Relaxed structures: P213 RuSi(100) on P63/mmc Na3P(10-11)

4 cells of RuSi(100) on 2 of Na3P(10-11), with [010] along [1-210]; the film is strained by +4.2% and +3.3% in the plane and −3.6% along its normal. The learned potential PET-MAD placed the film on the substrate, for up to three pairs of terminations. DFT then relaxed up to 6 Å on each side of the interface, with the rest of the substrate held and the rest of the film rigid, and the same atoms of each slab alone.

The interface (72 Na, 24 P, 80 Ru and 80 Si atoms), relaxed in r2SCAN+rVV10:
256
Lattice="4.8991 0 0 0 19.4209 0 0 0 57.6" pbc="T T F"
Na 2.457 4.201 6.801
Na 0.008 13.911 6.801
Na 4.898 6.991 6.938
Na 2.448 16.701 6.938
Na 0 0.282 7.084
Na 2.449 9.992 7.084
P 2.448 1.697 7.947
P 4.898 11.407 7.947
P 2.449 6.852 8.308
P 4.898 16.563 8.308
Na 4.898 2.505 9.026
Na 2.449 12.215 9.026
Na 0.007 8.966 9.202
Na 2.457 18.677 9.202
Na 2.446 4.316 9.806
Na 4.896 14.027 9.806
Na 4.896 6.175 10.174
Na 2.447 15.886 10.174
Na 2.45 8.136 10.934
Na 0.001 17.847 10.934
Na 2.447 1.69 10.976
Na 4.897 11.4 10.976
P 4.898 3.682 11.62
P 2.448 13.392 11.62
P 0 8.806 12.21
P 2.45 18.516 12.21
Na 0 1.037 12.839
Na 2.45 4.26 12.846
Na 2.45 10.747 12.839
Na 0 13.97 12.846
Na 0 6.201 13.475
Na 2.45 15.911 13.475
Na 2.45 8.101 14.125
Na 0 17.811 14.125
Na 2.45 0.331 14.754
Na 0 3.554 14.761
Na 0 10.042 14.754
Na 2.45 13.265 14.761
P 2.45 5.495 15.39
P 0 15.206 15.39
P 0 0.949 16.026
P 2.45 10.66 16.026
Na 2.45 2.89 16.655
Na 0 6.113 16.662
Na 0 12.601 16.655
Na 2.45 15.824 16.662
Na 2.45 8.055 17.291
Na 0 17.765 17.291
Na 2.45 0.244 17.941
Na 0 9.954 17.941
Na 0 2.185 18.57
Na 2.45 5.408 18.577
Na 2.45 11.896 18.57
Na 0 15.118 18.577
P 0 7.349 19.206
P 2.45 17.06 19.206
P 2.45 2.803 19.842
P 0 12.513 19.842
Na 0 4.744 20.472
Na 2.45 7.967 20.479
Na 2.45 14.454 20.472
Na 0 17.678 20.479
Na 2.45 0.198 21.108
Na 0 9.908 21.108
Na 0 2.098 21.757
Na 2.45 11.808 21.757
Na 2.45 4.039 22.387
Na 0 7.262 22.393
Na 0 13.749 22.387
Na 2.45 16.972 22.393
P 2.45 9.203 23.023
P 0 18.913 23.023
P 4.858 4.59 23.66
P 2.497 14.395 23.851
Na 4.889 16.395 24.343
Na 2.382 6.79 24.51
Na 2.401 19.326 24.452
Na 0.088 9.482 24.607
Na 4.855 1.874 24.811
Na 2.53 11.46 24.87
Na 2.35 3.859 25.211
Na 0.114 13.336 25.234
Na 4.754 5.637 26.366
Na 2.511 15.442 26.651
P 2.11 1.383 26.853
P 0.552 11.132 26.976
Na 4.719 19.124 27.035
Na 2.559 9.277 27.216
P 2.279 6.501 27.364
Na 4.51 2.471 27.907
Na 0.008 8.069 28.037
Na 3.071 12.098 27.955
Na 2.296 18.224 28.015
Na 2.145 3.874 28.071
Na 0.535 13.668 28.271
P 4.499 16.361 28.467
Ru 1.515 1.278 29.736
Ru 1.504 6.16 29.708
Ru 1.168 10.857 29.707
Si 3.933 0.509 29.943
Si 4.015 5.347 29.881
Ru 1.446 16.148 29.871
Si 3.694 10.049 29.983
Si 3.382 14.787 30.03
Si 1.52 8.515 30.6
Si 1.613 18.415 30.645
Si 1.498 3.667 30.7
Ru 3.884 17.386 30.684
Ru 3.863 2.844 30.763
Ru 3.854 7.626 30.781
Ru 3.755 12.418 30.787
Si 1.373 13.053 30.788
Ru 0.046 14.811 31.904
Ru 0.091 0.29 32.032
Si 2.393 1.326 32.013
Ru 0.089 5.13 32.048
Si 2.376 6.141 32.002
Si 2.289 10.921 32.009
Ru 0.015 9.946 32.057
Si 2.398 15.963 32.072
Si 4.787 2.906 32.932
Si 4.771 7.727 32.933
Si 4.726 12.598 32.942
Si 4.79 17.477 32.88
Ru 2.545 3.956 33.049
Ru 2.499 8.783 33.046
Ru 2.499 13.681 33.023
Ru 2.554 18.528 33.032
Ru 1.382 1.54 34.208
Ru 1.38 6.386 34.219
Ru 1.362 11.247 34.216
Ru 1.341 16.1 34.181
Si 4.016 0.494 34.325
Si 4.006 5.351 34.331
Si 3.984 10.182 34.331
Si 4.004 15.048 34.302
Si 1.559 3.746 35.177
Si 1.559 8.601 35.177
Si 1.559 13.456 35.177
Si 1.559 18.311 35.177
Ru 3.809 2.693 35.291
Ru 3.809 7.548 35.291
Ru 3.809 12.403 35.291
Ru 3.809 17.259 35.291
Ru 0.092 0.262 36.481
Ru 0.092 5.117 36.481
Ru 0.092 9.973 36.481
Ru 0.092 14.828 36.481
Si 2.338 1.321 36.59
Si 2.338 6.176 36.59
Si 2.338 11.031 36.59
Si 2.338 15.887 36.59
Si 4.79 2.897 37.445
Si 4.79 7.752 37.445
Si 4.79 12.607 37.445
Si 4.79 17.462 37.445
Ru 2.542 3.958 37.556
Ru 2.542 8.813 37.556
Ru 2.542 13.669 37.556
Ru 2.542 18.524 37.556
Ru 1.36 1.523 38.744
Ru 1.36 6.378 38.744
Ru 1.36 11.233 38.744
Ru 1.36 16.088 38.744
Si 4.012 0.472 38.857
Si 4.012 5.327 38.857
Si 4.012 10.182 38.857
Si 4.012 15.038 38.857
Si 1.559 3.746 39.709
Si 1.559 8.601 39.709
Si 1.559 13.456 39.709
Si 1.559 18.311 39.709
Ru 3.809 2.693 39.824
Ru 3.809 7.548 39.824
Ru 3.809 12.403 39.824
Ru 3.809 17.259 39.824
Ru 0.092 0.262 41.013
Ru 0.092 5.117 41.013
Ru 0.092 9.973 41.013
Ru 0.092 14.828 41.013
Si 2.338 1.321 41.122
Si 2.338 6.176 41.122
Si 2.338 11.031 41.122
Si 2.338 15.887 41.122
Si 4.79 2.897 41.977
Si 4.79 7.752 41.977
Si 4.79 12.607 41.977
Si 4.79 17.462 41.977
Ru 2.542 3.958 42.088
Ru 2.542 8.813 42.088
Ru 2.542 13.669 42.088
Ru 2.542 18.524 42.088
Ru 1.36 1.523 43.277
Ru 1.36 6.378 43.277
Ru 1.36 11.233 43.277
Ru 1.36 16.088 43.277
Si 4.012 0.472 43.39
Si 4.012 5.327 43.39
Si 4.012 10.182 43.39
Si 4.012 15.038 43.39
Si 1.559 3.746 44.242
Si 1.559 8.601 44.242
Si 1.559 13.456 44.242
Si 1.559 18.311 44.242
Ru 3.809 2.693 44.356
Ru 3.809 7.548 44.356
Ru 3.809 12.403 44.356
Ru 3.809 17.259 44.356
Ru 0.092 0.262 45.546
Ru 0.092 5.117 45.546
Ru 0.092 9.973 45.546
Ru 0.092 14.828 45.546
Si 2.338 1.321 45.655
Si 2.338 6.176 45.655
Si 2.338 11.031 45.655
Si 2.338 15.887 45.655
Si 4.802 2.904 46.496
Si 4.802 7.759 46.496
Si 4.802 12.614 46.496
Si 4.802 17.469 46.496
Ru 2.534 3.961 46.621
Ru 2.534 8.816 46.621
Ru 2.534 13.671 46.621
Ru 2.534 18.527 46.621
Ru 1.364 1.521 47.806
Ru 1.364 6.376 47.806
Ru 1.364 11.231 47.806
Ru 1.364 16.086 47.806
Si 4.018 0.461 47.913
Si 4.018 5.316 47.913
Si 4.018 10.171 47.913
Si 4.018 15.027 47.913
Ru 3.864 2.679 48.796
Si 1.498 3.785 48.75
Ru 3.864 7.534 48.796
Si 1.498 8.64 48.75
Ru 3.864 12.389 48.796
Si 1.498 13.495 48.75
Ru 3.864 17.244 48.796
Si 1.498 18.35 48.75
Ru 0.037 0.372 50.094
Ru 0.037 5.227 50.094
Ru 0.037 10.083 50.094
Ru 0.037 14.938 50.094
Si 2.353 1.276 50.234
Si 2.353 6.131 50.234
Si 2.353 10.986 50.234
Si 2.353 15.841 50.234
Si 0.183 2.858 50.855
Ru 2.45 3.712 50.878
Si 0.183 7.713 50.855
Ru 2.45 8.567 50.878
Si 0.183 12.569 50.855
Ru 2.45 13.422 50.878
Si 0.183 17.424 50.855
Ru 2.45 18.278 50.878

The strained slab of P213 RuSi(100) alone (80 Ru and 80 Si atoms), relaxed in r2SCAN+rVV10:
160
Lattice="4.8991 0 0 0 19.4209 0 0 0 34.56" pbc="T T F"
Ru 1.468 1.264 6.738
Ru 1.468 6.12 6.738
Ru 1.468 10.975 6.738
Ru 1.469 15.83 6.738
Si 3.849 0.534 6.787
Si 3.849 5.389 6.787
Si 3.849 10.244 6.787
Si 3.85 15.1 6.787
Si 1.498 3.676 7.43
Si 1.498 8.531 7.43
Si 1.498 13.387 7.43
Si 1.498 18.242 7.43
Ru 3.812 2.81 7.623
Ru 3.812 7.665 7.623
Ru 3.812 12.52 7.623
Ru 3.812 17.376 7.623
Ru 0.051 0.263 8.89
Si 2.367 1.319 8.899
Ru 0.051 5.118 8.89
Si 2.367 6.174 8.899
Ru 0.051 9.973 8.89
Si 2.367 11.029 8.899
Ru 0.051 14.828 8.89
Si 2.367 15.884 8.899
Si 4.76 2.909 9.777
Si 4.759 7.764 9.777
Si 4.76 12.619 9.777
Si 4.76 17.474 9.777
Ru 2.516 3.977 9.905
Ru 2.516 8.832 9.905
Ru 2.517 13.688 9.905
Ru 2.517 18.543 9.905
Ru 1.355 1.553 11.069
Ru 1.355 6.408 11.069
Ru 1.355 11.263 11.069
Ru 1.355 16.118 11.069
Si 3.986 0.503 11.186
Si 3.986 5.358 11.186
Si 3.986 10.213 11.186
Si 3.986 15.069 11.186
Si 1.548 3.763 12.039
Si 1.548 8.618 12.039
Si 1.548 13.473 12.039
Si 1.548 18.329 12.039
Ru 3.798 2.71 12.154
Ru 3.798 7.566 12.154
Ru 3.798 12.421 12.154
Ru 3.798 17.276 12.154
Ru 0.081 0.28 13.343
Ru 0.081 5.135 13.343
Ru 0.081 9.99 13.343
Ru 0.081 14.845 13.343
Si 2.327 1.338 13.452
Si 2.327 6.194 13.452
Si 2.327 11.049 13.452
Si 2.327 15.904 13.452
Si 4.779 2.914 14.308
Si 4.779 7.769 14.308
Si 4.779 12.624 14.308
Si 4.779 17.48 14.308
Ru 2.531 3.976 14.418
Ru 2.531 8.831 14.418
Ru 2.531 13.686 14.418
Ru 2.531 18.541 14.418
Ru 1.349 1.54 15.607
Ru 1.349 6.395 15.607
Ru 1.349 11.251 15.607
Ru 1.349 16.106 15.607
Si 4.001 0.489 15.72
Si 4.001 5.344 15.72
Si 4.001 10.2 15.72
Si 4.001 15.055 15.72
Si 1.548 3.763 16.572
Si 1.548 8.618 16.572
Si 1.548 13.473 16.572
Si 1.548 18.329 16.572
Ru 3.798 2.71 16.686
Ru 3.798 7.566 16.686
Ru 3.798 12.421 16.686
Ru 3.798 17.276 16.686
Ru 0.081 0.28 17.876
Ru 0.081 5.135 17.876
Ru 0.081 9.99 17.876
Ru 0.081 14.845 17.876
Si 2.327 1.338 17.985
Si 2.327 6.194 17.985
Si 2.327 11.049 17.985
Si 2.327 15.904 17.985
Si 4.779 2.914 18.84
Si 4.779 7.769 18.84
Si 4.779 12.624 18.84
Si 4.779 17.48 18.84
Ru 2.531 3.976 18.951
Ru 2.531 8.831 18.951
Ru 2.531 13.686 18.951
Ru 2.531 18.541 18.951
Ru 1.349 1.54 20.14
Ru 1.349 6.395 20.14
Ru 1.349 11.251 20.14
Ru 1.349 16.106 20.14
Si 4.001 0.489 20.252
Si 4.001 5.344 20.252
Si 4.001 10.2 20.252
Si 4.001 15.055 20.252
Si 1.548 3.763 21.104
Si 1.548 8.618 21.104
Si 1.548 13.473 21.104
Si 1.548 18.329 21.104
Ru 3.798 2.71 21.219
Ru 3.798 7.566 21.219
Ru 3.798 12.421 21.219
Ru 3.798 17.276 21.219
Ru 0.081 0.28 22.408
Ru 0.081 5.135 22.408
Ru 0.081 9.99 22.408
Ru 0.081 14.845 22.408
Si 2.327 1.338 22.517
Si 2.327 6.194 22.517
Si 2.327 11.049 22.517
Si 2.327 15.904 22.517
Si 4.791 2.921 23.359
Si 4.791 7.776 23.359
Si 4.791 12.632 23.359
Si 4.791 17.487 23.359
Ru 2.522 3.978 23.484
Ru 2.522 8.834 23.484
Ru 2.522 13.689 23.484
Ru 2.522 18.544 23.484
Ru 1.353 1.538 24.668
Ru 1.353 6.393 24.668
Ru 1.353 11.248 24.668
Ru 1.353 16.104 24.668
Si 4.007 0.478 24.776
Si 4.007 5.333 24.776
Si 4.007 10.189 24.776
Si 4.007 15.044 24.776
Si 1.487 3.802 25.613
Si 1.487 8.657 25.613
Si 1.487 13.513 25.613
Si 1.487 18.368 25.613
Ru 3.853 2.696 25.658
Ru 3.853 7.551 25.658
Ru 3.853 12.406 25.658
Ru 3.853 17.262 25.658
Ru 0.026 0.39 26.957
Ru 0.026 5.245 26.957
Ru 0.026 10.1 26.957
Ru 0.026 14.955 26.957
Si 2.342 1.293 27.097
Si 2.342 6.148 27.097
Si 2.342 11.004 27.097
Si 2.342 15.859 27.097
Si 0.171 2.876 27.718
Ru 2.439 3.729 27.741
Si 0.171 7.731 27.718
Ru 2.439 8.585 27.741
Si 0.171 12.586 27.718
Ru 2.439 13.44 27.741
Si 0.171 17.441 27.718
Ru 2.439 18.295 27.741

The interface (72 Na, 24 P, 80 Ru and 80 Si atoms), relaxed in r2SCAN+rVV10:
256
Lattice="4.8991 0 0 0 19.4209 0 0 0 57.6" pbc="T T F"
Na 4.896 2.688 6.612
Na 2.446 12.399 6.612
Na 4.895 6.538 7.292
Na 2.453 9.406 7.25
Na 2.445 16.248 7.292
Na 0.004 19.117 7.25
P 2.446 1.66 7.861
P 4.896 11.37 7.861
P 2.447 6.959 8.645
P 4.896 16.669 8.645
Na 2.446 4.211 9.327
Na 4.896 13.921 9.327
Na 0.005 8.898 9.364
Na 2.454 18.609 9.364
Na 4.899 1.968 9.475
Na 2.449 11.679 9.475
Na 4.897 6.077 10.48
Na 2.447 15.787 10.48
Na 2.45 8.084 11.211
Na 0 17.794 11.211
Na 2.449 1.813 11.308
Na 0 11.523 11.308
P 4.898 3.562 11.81
P 2.448 13.272 11.81
P 0 8.806 12.411
P 2.45 18.516 12.411
Na 0 1.037 13.04
Na 2.45 4.26 13.047
Na 2.45 10.747 13.04
Na 0 13.97 13.047
Na 0 6.201 13.676
Na 2.45 15.911 13.676
Na 2.45 8.101 14.326
Na 0 17.811 14.326
Na 2.45 0.331 14.955
Na 0 3.554 14.962
Na 0 10.042 14.955
Na 2.45 13.265 14.962
P 2.45 5.495 15.591
P 0 15.206 15.591
P 0 0.949 16.227
P 2.45 10.66 16.227
Na 2.45 2.89 16.856
Na 0 6.113 16.863
Na 0 12.601 16.856
Na 2.45 15.824 16.863
Na 2.45 8.055 17.492
Na 0 17.765 17.492
Na 2.45 0.244 18.142
Na 0 9.954 18.142
Na 0 2.185 18.771
Na 2.45 5.408 18.778
Na 2.45 11.896 18.771
Na 0 15.118 18.778
P 0 7.349 19.407
P 2.45 17.06 19.407
P 2.45 2.803 20.043
P 0 12.513 20.043
Na 0 4.744 20.673
Na 2.45 7.967 20.679
Na 2.45 14.454 20.673
Na 0 17.678 20.679
Na 2.45 0.198 21.309
Na 0 9.908 21.309
Na 0 2.098 21.958
Na 2.45 11.808 21.958
Na 2.45 4.039 22.587
Na 0 7.262 22.594
Na 0 13.749 22.587
Na 2.45 16.972 22.594
P 2.45 9.203 23.224
P 0 18.913 23.224
P 4.873 4.715 23.881
P 2.473 14.419 23.93
Na 2.422 6.403 24.282
Na 0.022 16.145 24.32
Na 2.403 0.229 24.576
Na 0.065 9.944 24.563
Na 4.809 2.14 25.06
Na 2.575 11.814 25.063
Na 2.392 8.762 26.007
Na 2.405 3.919 26.108
Na 0.147 13.656 26.092
Na 0.101 18.524 26.061
Na 4.829 6.202 26.385
Na 2.553 15.929 26.469
P 1.571 1.405 27.148
P 0.872 11.081 27.145
P 2.425 6.382 27.803
P 0.097 16.172 27.784
Na 4.002 0.735 28.093
Na 3.326 10.293 28.099
Na 0.153 3.969 28.232
Na 0.51 8.505 28.202
Na 2.464 13.453 28.162
Na 1.946 18.237 28.376
Si 3.721 16.364 29.831
Ru 1.236 1.598 29.884
Ru 1.258 6.24 29.924
Ru 1.113 11.112 29.875
Ru 1.302 15.617 29.885
Si 3.655 7.085 30.018
Si 3.601 2.384 30.205
Si 3.621 11.909 30.231
Si 1.363 3.903 30.815
Si 1.34 8.716 30.832
Si 1.307 13.421 30.774
Ru 3.666 4.792 30.945
Ru 3.635 9.548 30.924
Ru 3.593 0.043 30.98
Ru 3.639 14.301 30.977
Si 1.158 18.786 30.964
Ru 4.762 16.945 31.996
Si 2.187 15.951 32.122
Si 2.163 1.464 32.218
Ru 4.806 2.478 32.229
Si 2.17 6.244 32.189
Ru 4.777 7.269 32.199
Si 2.144 11.017 32.186
Ru 4.787 12.048 32.26
Si 4.589 4.691 33.096
Si 4.586 9.48 33.095
Si 4.609 14.287 33.106
Si 4.576 19.158 33.098
Ru 2.352 3.606 33.23
Ru 2.345 8.428 33.215
Ru 2.339 13.22 33.238
Ru 2.319 18.15 33.18
Ru 1.17 15.709 34.325
Ru 1.183 1.137 34.39
Ru 1.195 6.003 34.393
Ru 1.186 10.823 34.408
Si 3.827 16.74 34.438
Si 3.822 2.196 34.501
Si 3.821 7.038 34.494
Si 3.807 11.878 34.52
Si 1.375 3.778 35.349
Si 1.375 8.633 35.349
Si 1.375 13.489 35.349
Si 1.375 18.344 35.349
Ru 3.625 4.831 35.464
Ru 3.625 9.686 35.464
Ru 3.625 14.541 35.464
Ru 3.625 19.396 35.464
Ru 4.808 2.406 36.653
Ru 4.808 7.262 36.653
Ru 4.808 12.117 36.653
Ru 4.808 16.972 36.653
Si 2.155 1.347 36.762
Si 2.155 6.203 36.762
Si 2.155 11.058 36.762
Si 2.155 15.913 36.762
Si 4.606 4.627 37.618
Si 4.606 9.482 37.618
Si 4.606 14.338 37.618
Si 4.606 19.193 37.618
Ru 2.359 3.566 37.728
Ru 2.359 8.421 37.728
Ru 2.359 13.276 37.728
Ru 2.359 18.131 37.728
Ru 1.177 1.146 38.917
Ru 1.177 6.001 38.917
Ru 1.177 10.856 38.917
Ru 1.177 15.711 38.917
Si 3.829 2.197 39.03
Si 3.829 7.052 39.03
Si 3.829 11.907 39.03
Si 3.829 16.762 39.03
Si 1.375 3.778 39.882
Si 1.375 8.633 39.882
Si 1.375 13.489 39.882
Si 1.375 18.344 39.882
Ru 3.625 4.831 39.996
Ru 3.625 9.686 39.996
Ru 3.625 14.541 39.996
Ru 3.625 19.396 39.996
Ru 4.808 2.406 41.186
Ru 4.808 7.262 41.186
Ru 4.808 12.117 41.186
Ru 4.808 16.972 41.186
Si 2.155 1.347 41.295
Si 2.155 6.203 41.295
Si 2.155 11.058 41.295
Si 2.155 15.913 41.295
Si 4.606 4.627 42.15
Si 4.606 9.482 42.15
Si 4.606 14.338 42.15
Si 4.606 19.193 42.15
Ru 2.359 3.566 42.261
Ru 2.359 8.421 42.261
Ru 2.359 13.276 42.261
Ru 2.359 18.131 42.261
Ru 1.177 1.146 43.45
Ru 1.177 6.001 43.45
Ru 1.177 10.856 43.45
Ru 1.177 15.711 43.45
Si 3.829 2.197 43.562
Si 3.829 7.052 43.562
Si 3.829 11.907 43.562
Si 3.829 16.762 43.562
Si 1.375 3.778 44.414
Si 1.375 8.633 44.414
Si 1.375 13.489 44.414
Si 1.375 18.344 44.414
Ru 3.625 4.831 44.529
Ru 3.625 9.686 44.529
Ru 3.625 14.541 44.529
Ru 3.625 19.396 44.529
Ru 4.808 2.406 45.718
Ru 4.808 7.262 45.718
Ru 4.808 12.117 45.718
Ru 4.808 16.972 45.718
Si 2.155 1.347 45.827
Si 2.155 6.203 45.827
Si 2.155 11.058 45.827
Si 2.155 15.913 45.827
Si 4.619 4.62 46.669
Si 4.619 9.475 46.669
Si 4.619 14.331 46.669
Si 4.619 19.186 46.669
Ru 2.35 3.563 46.794
Ru 2.35 8.418 46.794
Ru 2.35 13.273 46.794
Ru 2.35 18.128 46.794
Ru 1.181 1.148 47.978
Ru 1.181 6.003 47.978
Ru 1.181 10.858 47.978
Ru 1.181 15.713 47.978
Si 3.834 2.208 48.086
Si 3.834 7.063 48.086
Si 3.834 11.918 48.086
Si 3.834 16.773 48.086
Si 1.315 3.739 48.923
Si 1.315 8.594 48.923
Si 1.315 13.449 48.923
Si 1.315 18.305 48.923
Ru 3.68 4.845 48.968
Ru 3.68 9.7 48.968
Ru 3.68 14.556 48.968
Ru 3.68 19.411 48.968
Ru 4.753 2.296 50.267
Ru 4.753 7.152 50.267
Ru 4.753 12.007 50.267
Ru 4.753 16.862 50.267
Si 2.17 1.393 50.407
Si 2.17 6.248 50.407
Si 2.17 11.103 50.407
Si 2.17 15.958 50.407
Si 4.898 4.665 51.028
Si 4.898 9.521 51.028
Si 4.898 14.376 51.028
Si 4.898 19.231 51.028
Ru 2.267 3.812 51.051
Ru 2.267 8.667 51.051
Ru 2.267 13.522 51.051
Ru 2.267 18.378 51.051
